Relaxed structures from a DFT study of S on Si's site at the stacking fault on (0001) in TaSi2 (P6222)

They can include metastable forms and reference structures, such as a clean host or a free molecule. Learned potentials proposed many of the starting structures, and made any amorphous part.

A guest at one site (SSi95Ta48), relaxed in r2SCAN:
144
Lattice="9.5525 0 0 -4.7762 8.2727 0 -1.1941 2.0682 26.3505" pbc="T T T"
Si 1.134 0.655 1.039
Si 5.91 0.655 1.039
Ta -1.195 2.069 1.039
Ta 3.582 2.069 1.039
Si 1.251 3.482 1.039
Si 6.028 3.482 1.039
Si -1.254 4.792 1.039
Si 3.523 4.792 1.039
Ta 1.192 6.205 1.04
Ta 5.968 6.205 1.04
Si -1.136 7.618 1.039
Si 3.64 7.618 1.039
Si -0.005 1.308 3.225
Si 4.774 1.311 3.227
Si 2.387 2.825 3.224
Si 7.161 2.824 3.227
Ta -0.003 4.136 3.227
Ta 4.773 4.135 3.227
Si -2.392 5.446 3.227
Si 2.388 5.448 3.223
Si -0.002 6.962 3.226
Si 4.774 6.962 3.227
Ta -2.391 8.272 3.225
Ta 2.385 8.271 3.227
Si 3.638 0.652 5.409
Si 8.414 0.655 5.415
Ta 1.19 2.066 5.405
Ta 5.966 2.069 5.414
Si -1.261 3.481 5.413
Si 3.518 3.483 5.413
Si 1.252 4.801 5.406
Si 6.025 4.791 5.416
Ta -1.198 6.204 5.411
Ta 3.579 6.205 5.414
Si -3.644 7.616 5.413
Si 1.133 7.616 5.415
Si 1.127 0.662 7.593
Si 5.912 0.656 7.596
Ta 3.578 2.062 7.594
Ta 8.345 2.07 7.603
Si 1.217 3.485 7.564
Si 6.012 3.477 7.615
Si -1.266 4.795 7.597
Si 3.537 4.797 7.603
Ta 1.192 6.201 7.609
Ta 5.96 6.208 7.606
Si -1.145 7.614 7.597
Si 3.635 7.614 7.602
Si 2.309 2.834 9.673
Si -0.014 1.284 9.795
Si 4.78 1.263 9.779
Si 7.159 2.851 9.792
Ta -0.007 4.133 9.797
Si -2.398 5.424 9.781
Si 2.38 5.421 9.786
Si -0.009 6.989 9.785
Si 4.772 6.996 9.787
Ta -2.393 8.291 9.801
Ta 2.389 8.277 9.805
Ta 4.747 4.108 9.861
Ta 1.232 2.093 11.937
Ta 5.944 2.094 11.936
Ta -1.2 6.205 11.935
Ta 3.578 6.21 11.934
Si -1.204 3.342 11.984
S 3.552 3.271 11.951
Si 1.162 4.979 11.983
Si 6.01 4.971 11.989
Si -3.597 7.488 11.985
Si 1.187 7.489 11.986
Si -1.184 8.983 11.984
Si 3.588 9.073 11.989
Ta 2.429 4.111 14.129
Si 2.382 1.339 14.232
Si 7.176 1.36 14.227
Si 0.006 2.781 14.222
Ta -2.384 4.13 14.203
Si 0.008 5.497 14.224
Si 4.777 5.493 14.222
Si -2.386 6.919 14.222
Si 2.396 6.915 14.224
Ta -4.776 8.277 14.191
Ta 0.009 8.29 14.196
Si 4.822 2.775 14.312
Si -1.209 3.374 16.447
Si 1.229 4.891 16.446
Si 5.999 4.901 16.445
Si -3.604 7.51 16.442
Si 1.179 7.511 16.445
Si -1.162 9.036 16.445
Si 3.617 9.034 16.444
Ta 1.201 2.074 16.484
Ta 5.988 2.064 16.508
Si 3.555 3.386 16.454
Ta -1.186 6.205 16.482
Ta 3.584 6.201 16.485
Si 2.46 2.722 18.647
Ta 0.006 4.139 18.64
Ta 4.784 4.136 18.642
Si -2.447 5.55 18.643
Si 2.324 5.55 18.643
Si 0.075 6.86 18.642
Si 4.85 6.86 18.642
Ta -2.383 8.274 18.636
Ta 2.395 8.272 18.64
Si -4.835 9.687 18.641
Si -0.065 9.686 18.649
Si 7.245 2.725 18.652
Si -0.051 2.723 20.828
Si 4.725 2.722 20.829
Ta -2.383 4.139 20.831
Ta 2.392 4.137 20.83
Si 0.061 5.553 20.828
Si 4.837 5.553 20.828
Si -2.439 6.86 20.826
Si 2.337 6.858 20.828
Ta -4.772 8.274 20.829
Ta 0.004 8.273 20.83
Si -2.329 9.687 20.828
Si 2.448 9.687 20.83
Ta 1.197 2.069 23.019
Ta 5.973 2.068 23.02
Si -1.191 3.379 23.016
Si 3.585 3.379 23.016
Si 1.196 4.895 23.016
Si 5.973 4.895 23.016
Ta -1.191 6.205 23.019
Ta 3.585 6.205 23.019
Si -3.579 7.515 23.015
Si 1.197 7.515 23.016
Si -1.191 9.031 23.016
Si 3.585 9.031 23.016
Si 2.449 2.724 25.204
Si 7.225 2.725 25.204
Ta 0 4.138 25.203
Ta 4.777 4.137 25.203
Si -2.445 5.549 25.204
Si 2.33 5.549 25.204
Si 0.06 6.862 25.204
Si 4.837 6.862 25.204
Ta -2.387 8.274 25.203
Ta 2.389 8.274 25.203
Si -4.834 9.685 25.204
Si -0.058 9.686 25.204

A guest at one site (SSi95Ta48), relaxed in r2SCAN:
144
Lattice="9.5525 0 0 -4.7762 8.2727 0 -1.1941 2.0682 26.3505" pbc="T T T"
Si 1.136 0.654 1.039
Si 5.912 0.654 1.039
Ta -1.194 2.067 1.038
Ta 3.583 2.068 1.038
Si 1.254 3.48 1.039
Si 6.03 3.48 1.039
Si -1.252 4.79 1.039
Si 3.524 4.79 1.039
Ta -3.582 6.203 1.039
Ta 1.195 6.203 1.039
Si -1.135 7.616 1.038
Si 3.642 7.616 1.039
Si 0 1.308 3.225
Si 4.776 1.309 3.225
Si 2.389 2.824 3.225
Si 7.166 2.824 3.225
Ta 0 4.134 3.226
Ta 4.777 4.134 3.226
Si -2.389 5.444 3.225
Si 2.388 5.445 3.225
Si 0.001 6.96 3.224
Si 4.777 6.96 3.225
Ta -2.388 8.27 3.226
Ta 2.388 8.27 3.225
Si 3.64 0.654 5.413
Si 8.417 0.653 5.413
Ta 1.194 2.066 5.408
Ta 5.971 2.067 5.408
Si -1.252 3.479 5.415
Si 3.525 3.479 5.414
Si 1.253 4.788 5.414
Si 6.028 4.79 5.414
Ta -1.194 6.203 5.408
Ta 3.582 6.202 5.41
Si -3.64 7.615 5.414
Si 1.136 7.614 5.411
Si 1.128 0.658 7.593
Si 5.916 0.654 7.589
Ta 3.582 2.066 7.604
Ta 8.356 2.066 7.602
Si 1.253 3.475 7.597
Si 6.029 3.477 7.598
Si -1.251 4.792 7.596
Si 3.525 4.791 7.6
Ta 1.196 6.201 7.602
Ta 5.97 6.203 7.605
Si -1.131 7.61 7.593
Si 3.641 7.612 7.597
Si 0.007 1.289 9.792
Si 4.79 1.286 9.766
Si 2.371 2.837 9.787
Si 7.163 2.847 9.783
Ta 0.004 4.135 9.8
Ta 4.775 4.128 9.806
Si -2.383 5.423 9.783
Si 2.39 5.416 9.788
Si 0.001 6.981 9.78
Si 4.768 6.988 9.782
Ta -2.392 8.267 9.779
Ta 2.391 8.274 9.795
Ta 5.972 2.058 11.94
Ta -1.194 6.217 11.937
Ta 3.575 6.207 11.948
Si -1.142 9.036 11.902
Ta 1.205 2.053 11.976
Si -1.206 3.347 11.977
Si 3.574 3.345 11.984
Si 1.206 4.931 11.987
Si 5.982 4.937 11.98
Si -3.596 7.47 11.972
Si 1.181 7.487 11.988
Si 3.591 9.063 11.984
Si 7.154 1.346 14.221
S 2.296 1.397 14.232
Si -0.091 2.841 14.225
Si 4.847 2.846 14.221
Ta 2.373 4.09 14.206
Ta 7.151 4.147 14.205
Si 0.006 5.522 14.22
Si 4.765 5.513 14.221
Si -2.402 6.841 14.221
Si 2.365 6.923 14.221
Ta -4.722 8.319 14.205
Ta -0.026 8.293 14.207
Ta 1.203 2.064 16.45
Si 3.563 3.385 16.449
Si 1.216 4.905 16.445
Si 1.176 7.514 16.442
Si 3.605 9.038 16.447
Ta 5.971 2.061 16.483
Si -1.22 3.379 16.454
Si 5.997 4.913 16.45
Ta -1.191 6.225 16.486
Ta 3.577 6.211 16.476
Si -3.612 7.494 16.46
Si -1.12 9.005 16.534
Si 2.444 2.721 18.638
Si 7.236 2.723 18.644
Ta 0.006 4.136 18.639
Ta 4.774 4.133 18.631
Si -2.449 5.547 18.645
Si 2.32 5.551 18.638
Si 0.073 6.857 18.647
Si 4.837 6.858 18.645
Ta 2.393 8.276 18.642
Si -4.839 9.686 18.63
Ta -2.393 8.268 18.654
Si -0.052 9.691 18.661
Si -0.056 2.721 20.828
Si 4.721 2.728 20.833
Ta -2.387 4.135 20.829
Ta 2.389 4.136 20.825
Si 0.057 5.548 20.829
Si 4.832 5.55 20.826
Si -2.445 6.855 20.833
Si 2.332 6.857 20.826
Ta -4.776 8.274 20.825
Ta 0 8.271 20.83
Si -2.329 9.691 20.83
Si 2.448 9.689 20.829
Ta 1.195 2.068 23.02
Ta 5.971 2.068 23.019
Si -1.193 3.378 23.015
Si 3.581 3.38 23.017
Si 1.195 4.893 23.014
Si 5.971 4.894 23.016
Ta -1.193 6.204 23.019
Ta 3.583 6.203 23.018
Si -3.583 7.516 23.015
Si 1.196 7.514 23.016
Si -1.193 9.03 23.016
Si 3.583 9.029 23.015
Si 2.448 2.723 25.204
Si 7.224 2.724 25.203
Ta 0.001 4.136 25.203
Ta 4.777 4.136 25.203
Si -2.447 5.548 25.203
Si 2.33 5.548 25.203
Si 0.06 6.859 25.203
Si 4.835 6.859 25.203
Ta -2.389 8.272 25.202
Ta 2.388 8.272 25.203
Si -4.835 9.685 25.204
Si -0.058 9.684 25.204

A guest at one site (SSi95Ta48), relaxed in r2SCAN:
144
Lattice="9.5525 0 0 -4.7762 8.2727 0 -1.1941 2.0682 26.3505" pbc="T T T"
Si 1.14 0.657 1.038
Si 5.916 0.656 1.04
Ta -1.19 2.069 1.04
Ta 3.586 2.07 1.038
Si 1.255 3.483 1.04
Si 6.035 3.482 1.04
Si -1.247 4.792 1.04
Si 3.528 4.792 1.039
Ta -3.577 6.205 1.039
Ta 1.198 6.206 1.039
Si -1.129 7.618 1.038
Si 3.642 7.62 1.037
Si 0.005 1.309 3.224
Si 4.784 1.314 3.225
Si 2.395 2.829 3.22
Si 7.17 2.827 3.228
Ta 0.004 4.135 3.233
Ta 4.782 4.137 3.228
Si -2.381 5.444 3.226
Si 2.391 5.448 3.226
Si 0.006 6.964 3.227
Si 4.775 6.962 3.217
Ta -2.381 8.275 3.224
Ta 2.395 8.274 3.231
Si 3.65 0.655 5.409
Si 8.414 0.672 5.424
Ta 1.202 2.077 5.4
Ta 5.977 2.064 5.414
Si -1.239 3.466 5.434
Si 3.53 3.479 5.412
Si 1.259 4.798 5.416
Si 6.036 4.79 5.413
Ta -1.187 6.198 5.41
Ta 3.591 6.208 5.412
Si -3.629 7.597 5.387
Si 1.139 7.62 5.419
Si 1.208 0.622 7.496
Si 5.913 0.663 7.608
Ta 3.579 2.064 7.601
Si 1.255 3.482 7.602
Si 6.031 3.473 7.595
Si -1.251 4.799 7.601
Si 3.524 4.796 7.598
Ta -3.574 6.211 7.607
Ta 1.193 6.209 7.612
Si -1.124 7.609 7.606
Si 3.632 7.592 7.588
Ta -1.162 2.049 7.68
S -0.017 1.185 9.798
Si 4.773 1.28 9.786
Si 2.411 2.896 9.778
Si 7.125 2.897 9.796
Ta 4.77 4.134 9.799
Ta -0.004 4.159 9.8
Si -2.386 5.433 9.787
Si 2.385 5.429 9.787
Si 4.771 6.905 9.789
Si -0.001 6.993 9.788
Ta -2.419 8.293 9.801
Ta 2.422 8.292 9.798
Ta 1.158 2.035 11.863
Ta 5.96 2.064 11.939
Ta -1.197 6.208 11.93
Ta 3.574 6.221 11.937
Si -1.213 3.342 11.979
Si 3.557 3.342 11.988
Si 1.202 4.939 11.985
Si 5.97 4.933 11.986
Si -3.596 7.461 11.997
Si 1.169 7.482 11.979
Si -1.191 9.066 11.979
Si 3.52 9.05 12.1
Si 2.371 1.361 14.203
Si 7.14 1.357 14.25
Si 0.017 2.781 14.212
Si 4.764 2.779 14.223
Ta 2.382 4.139 14.2
Ta 7.164 4.134 14.193
Si -0.004 5.49 14.218
Si 4.77 5.493 14.223
Si -2.39 6.918 14.226
Si 2.376 6.912 14.231
Ta -0.01 8.273 14.204
Ta 4.775 8.266 14.218
Si -1.216 3.374 16.438
Si 3.552 3.377 16.44
Si 1.216 4.903 16.442
Si 5.994 4.902 16.44
Si -3.607 7.506 16.447
Si 1.164 7.508 16.445
Si -1.177 9.043 16.438
Si 3.607 9.038 16.448
Ta 1.192 2.07 16.482
Ta 5.966 2.072 16.489
Ta -1.195 6.204 16.486
Ta 3.581 6.208 16.489
Si 2.454 2.728 18.64
Si 7.232 2.728 18.641
Ta -0.003 4.138 18.637
Ta 4.774 4.138 18.635
Si -2.458 5.549 18.641
Si 2.317 5.548 18.641
Si 0.065 6.863 18.641
Si 4.844 6.863 18.642
Ta -2.391 8.275 18.637
Ta 2.386 8.275 18.636
Si -4.844 9.687 18.641
Si -0.073 9.684 18.64
Si -0.055 2.724 20.825
Si 4.721 2.724 20.824
Ta -2.388 4.138 20.828
Ta 2.389 4.138 20.828
Si 0.056 5.553 20.825
Si 4.833 5.553 20.825
Si -2.443 6.86 20.825
Si 2.333 6.859 20.825
Ta -4.776 8.274 20.828
Ta 0 8.275 20.828
Si -2.331 9.69 20.825
Si 2.444 9.69 20.825
Ta 1.195 2.07 23.018
Ta 5.972 2.07 23.018
Si -1.193 3.381 23.015
Si 3.584 3.381 23.015
Si 1.195 4.897 23.015
Si 5.971 4.896 23.015
Ta -1.193 6.207 23.018
Ta 3.584 6.207 23.018
Si -3.58 7.517 23.015
Si 1.196 7.518 23.015
Si -1.193 9.033 23.015
Si 3.583 9.033 23.015
Si 2.45 2.726 25.202
Si 7.226 2.726 25.202
Ta 0.002 4.139 25.203
Ta 4.779 4.138 25.203
Si -2.445 5.55 25.203
Si 2.332 5.55 25.203
Si 0.062 6.862 25.203
Si 4.838 6.862 25.203
Ta -2.386 8.274 25.202
Ta 2.391 8.274 25.202
Si -4.833 9.686 25.203
Si -0.056 9.687 25.203

A guest at one site (SSi95Ta48), relaxed in r2SCAN:
144
Lattice="9.5525 0 0 -4.7762 8.2727 0 -1.1941 2.0682 26.3505" pbc="T T T"
Si 1.124 0.649 1.039
Si 5.895 0.597 1.047
Ta 3.577 2.066 1.039
Ta 8.321 2.085 1.039
Si 1.247 3.471 1.039
S 6.078 3.511 1.039
Si -1.17 4.84 1.039
Si 3.464 4.807 1.031
Ta 1.189 6.203 1.039
Ta 5.965 6.165 1.038
Si -1.148 7.618 1.038
Si 3.642 7.619 1.039
Si 0.007 1.302 3.221
Si 4.771 1.297 3.229
Si 2.389 2.817 3.225
Ta -0.001 4.119 3.226
Ta 4.803 4.115 3.159
Si 2.388 5.445 3.232
Si -2.377 5.457 3.233
Si 0.003 6.957 3.227
Si 4.777 6.954 3.217
Ta -2.392 8.271 3.217
Ta 2.391 8.277 3.231
Si 7.236 2.785 3.33
Si 3.636 0.642 5.414
Si 8.421 0.646 5.42
Ta 1.203 2.063 5.411
Ta 5.968 2.056 5.42
Si -1.23 3.482 5.444
Si 3.54 3.477 5.395
Si 1.257 4.784 5.416
Si 6.015 4.782 5.405
Ta -1.194 6.194 5.408
Ta 3.589 6.2 5.405
Si -3.64 7.612 5.409
Si 1.14 7.612 5.416
Si 1.134 0.652 7.599
Si 5.91 0.65 7.605
Ta 3.584 2.064 7.596
Ta 8.358 2.059 7.606
Si 1.258 3.469 7.601
Si 6.032 3.471 7.602
Si -1.255 4.796 7.61
Si 3.523 4.79 7.597
Ta 1.194 6.197 7.602
Ta 5.97 6.197 7.598
Si -1.135 7.606 7.601
Si 3.641 7.603 7.601
Si 0.001 1.28 9.784
Si 4.775 1.283 9.782
Si 2.388 2.843 9.782
Si 7.163 2.843 9.785
Ta 0.001 4.131 9.799
Ta 4.776 4.131 9.798
Si -2.39 5.419 9.786
Si 2.389 5.417 9.782
Si -0.001 6.981 9.785
Si 4.776 6.98 9.783
Ta -2.388 8.267 9.798
Ta 2.388 8.267 9.799
Ta 1.193 2.063 11.936
Ta 5.968 2.062 11.936
Ta -1.196 6.199 11.936
Ta 3.58 6.199 11.935
Si -1.207 3.338 11.989
Si 3.57 3.338 11.989
Si 1.205 4.925 11.988
Si 5.98 4.925 11.989
Si -3.595 7.475 11.989
Si 1.182 7.475 11.989
Si -1.184 9.061 11.989
Si 3.593 9.061 11.989
Si 2.388 1.352 14.223
Si 7.165 1.351 14.223
Si -0.002 2.781 14.223
Si 4.775 2.781 14.223
Ta 2.388 4.134 14.206
Ta 7.164 4.135 14.206
Si 0.001 5.488 14.223
Si 4.777 5.488 14.222
Si -2.39 6.917 14.222
Si 2.387 6.917 14.223
Ta -4.776 8.271 14.206
Ta 0 8.271 14.206
Si -1.218 3.372 16.443
Si 3.558 3.372 16.443
Si 1.219 4.905 16.442
Si 5.994 4.905 16.441
Si -3.607 7.508 16.443
Si 1.17 7.508 16.443
Si -1.17 9.041 16.442
Si 3.606 9.041 16.442
Ta 1.195 2.07 16.49
Ta 5.971 2.071 16.49
Ta -1.193 6.207 16.49
Ta 3.583 6.206 16.49
Si 2.455 2.733 18.643
Si 7.231 2.732 18.643
Ta -0.003 4.141 18.638
Ta 4.774 4.141 18.639
Si -2.458 5.548 18.639
Si 2.319 5.55 18.642
Si 0.067 6.867 18.641
Si 4.842 6.867 18.64
Ta -2.39 8.278 18.637
Ta 2.385 8.278 18.637
Si -4.847 9.689 18.64
Si -0.07 9.688 18.642
Si -0.06 2.726 20.826
Si 4.718 2.726 20.827
Ta -2.392 4.143 20.833
Ta 2.388 4.142 20.835
Si 0.053 5.557 20.824
Si 4.831 5.559 20.824
Si -2.442 6.858 20.816
Si 2.326 6.863 20.82
Ta -0.004 8.279 20.829
Ta 4.771 8.28 20.825
Si -2.333 9.698 20.824
Si 2.438 9.696 20.824
Ta 1.196 2.08 23.017
Ta 5.971 2.078 23.023
Si -1.197 3.385 23.02
Si 3.588 3.398 23.034
Si 1.183 4.898 23.015
Si 5.956 4.888 23.024
Ta -1.202 6.211 23.02
Ta 3.572 6.21 23.008
Si -3.569 7.537 22.985
Si 1.193 7.524 23.013
Si -1.197 9.04 23.013
Si 3.579 9.04 23.009
Si 4.836 6.944 25.098
Si 2.44 2.73 25.204
Si 7.218 2.729 25.212
Ta -0.003 4.135 25.211
Si -2.432 5.555 25.196
Si 2.316 5.553 25.2
Si 0.057 6.866 25.201
Ta -2.403 8.282 25.202
Ta 2.394 8.275 25.198
Si -4.838 9.697 25.209
Si -0.059 9.689 25.197
Ta 4.772 4.172 25.271

A guest at one site (SSi95Ta48), relaxed in r2SCAN:
144
Lattice="9.5525 0 0 -4.7762 8.2727 0 -1.1941 2.0682 26.3505" pbc="T T T"
Si 1.141 0.66 1.03
Si 5.918 0.66 1.038
Ta -1.192 2.066 1.03
Ta 3.586 2.104 0.971
Si 1.238 3.487 1.045
Si 6.042 3.485 1.042
Si -1.25 4.796 1.04
Ta 1.208 6.213 1.039
Ta 5.964 6.205 1.043
Si -1.135 7.62 1.045
Si 3.644 7.629 1.033
Si 3.523 4.872 1.144
Si 0.003 1.315 3.221
Si 4.77 1.328 3.207
Si 2.403 2.818 3.217
Si 7.176 2.828 3.226
Ta 0.008 4.142 3.224
Ta 4.787 4.141 3.237
Si -2.388 5.455 3.228
Si 0.004 6.971 3.228
Si 4.781 6.97 3.232
Ta -2.388 8.282 3.221
Ta 2.387 8.283 3.228
Si 2.375 5.468 3.256
Si 3.644 0.659 5.412
Si 8.421 0.659 5.413
Ta 1.199 2.074 5.405
Ta 5.971 2.073 5.404
Si -1.248 3.486 5.415
Si 3.525 3.488 5.416
Si 1.251 4.79 5.423
Si 6.035 4.796 5.419
Ta -1.189 6.21 5.409
Ta 3.588 6.211 5.414
Si -3.633 7.624 5.415
Si 1.138 7.627 5.415
Si 1.137 0.664 7.598
Si 5.913 0.665 7.598
Ta -1.192 2.072 7.602
Ta 3.584 2.072 7.601
Si 1.256 3.477 7.602
Si 6.031 3.479 7.599
Si -1.251 4.8 7.6
Si 3.526 4.799 7.601
Ta -3.58 6.208 7.603
Ta 1.196 6.209 7.602
Si -1.132 7.618 7.599
Si 3.644 7.618 7.6
Si 0.002 1.288 9.783
Si 4.778 1.288 9.783
Si 2.389 2.85 9.785
Si 7.164 2.85 9.784
Ta 0.001 4.138 9.798
Ta 4.778 4.137 9.798
Si -2.386 5.425 9.783
Si 2.39 5.424 9.783
Si 0 6.987 9.784
Si 4.776 6.987 9.785
Ta -2.387 8.274 9.797
Ta 2.389 8.274 9.797
Ta 1.195 2.066 11.936
Ta 5.971 2.066 11.936
Ta -1.194 6.203 11.937
Ta 3.582 6.203 11.936
Si -1.204 3.342 11.988
Si 3.573 3.342 11.989
Si 1.207 4.928 11.989
Si 5.982 4.928 11.989
Si -3.592 7.479 11.988
Si 1.184 7.478 11.988
Si -1.182 9.064 11.988
Si 3.594 9.064 11.988
Si 2.389 1.351 14.222
Si 7.166 1.351 14.222
Si 0 2.778 14.222
Si 4.776 2.779 14.223
Ta 2.389 4.133 14.207
Ta 7.165 4.132 14.207
Si 0.001 5.486 14.222
Si 4.777 5.487 14.222
Si -2.388 6.914 14.223
Si 2.389 6.914 14.222
Ta 0.001 8.269 14.207
Ta 4.777 8.268 14.207
Si -1.219 3.365 16.443
Si 3.56 3.367 16.444
Si 1.218 4.897 16.441
Si 5.992 4.897 16.444
Si -3.607 7.501 16.444
Si 1.173 7.503 16.44
Si -1.171 9.034 16.442
Si 3.605 9.033 16.444
Ta 1.194 2.064 16.489
Ta 5.97 2.063 16.491
Ta -1.195 6.2 16.49
Ta 3.582 6.199 16.491
Si 2.457 2.717 18.636
Si 7.233 2.719 18.642
Ta -0.002 4.128 18.634
Ta 4.774 4.133 18.644
Si -2.461 5.54 18.64
Si 2.317 5.542 18.639
Si 0.07 6.864 18.632
Si 4.843 6.857 18.644
Ta -2.39 8.266 18.639
Ta 2.386 8.266 18.642
Si -4.845 9.674 18.64
Si -0.069 9.677 18.64
Si -0.06 2.714 20.819
Si 4.724 2.71 20.825
Ta 2.39 4.125 20.818
Ta 7.155 4.132 20.828
Si 4.815 5.548 20.844
Si 0.033 5.552 20.796
Si 2.346 6.849 20.834
Si -2.449 6.85 20.823
Ta 0 8.263 20.831
Ta 4.77 8.269 20.834
Si -2.337 9.684 20.823
Si 2.444 9.682 20.83
Si 1.123 4.855 22.91
Ta 1.191 2.073 23.014
Ta 5.974 2.068 23.026
Si -1.202 3.37 23.021
Si 3.586 3.367 23.011
Si 5.97 4.886 23.017
Ta -1.194 6.189 23.018
Si -3.583 7.514 23.01
Si 1.182 7.525 23.009
Si -1.196 9.027 23.013
Si 3.581 9.024 23.024
Ta 3.554 6.183 23.085
Si 2.463 2.666 25.196
Si 7.234 2.718 25.203
Ta 4.781 4.134 25.202
Ta 0.036 4.154 25.201
Si -2.441 5.538 25.203
S 2.28 5.577 25.202
Si -0.023 6.909 25.203
Si 4.893 6.877 25.21
Ta 2.392 8.233 25.204
Ta -2.385 8.272 25.202
Si -4.838 9.687 25.203
Si -0.047 9.686 25.203
